Relaxed structures: bilayer PbAs2Te4

The layers stand free in vacuum.

One layer alone (2 As, 1 Pb and 4 Te atoms), relaxed in r2SCAN+rVV10:
7
Lattice="4.1676 0 0 -2.0838 3.6092 0 0 0 38.88" pbc="T T F"
Te 2.084 1.203 20.937
As 0 2.406 22.432
Te 0 0 24.24
Pb 2.084 1.203 26.343
Te 0 2.406 28.446
As 0 0 30.255
Te 2.084 1.203 31.75
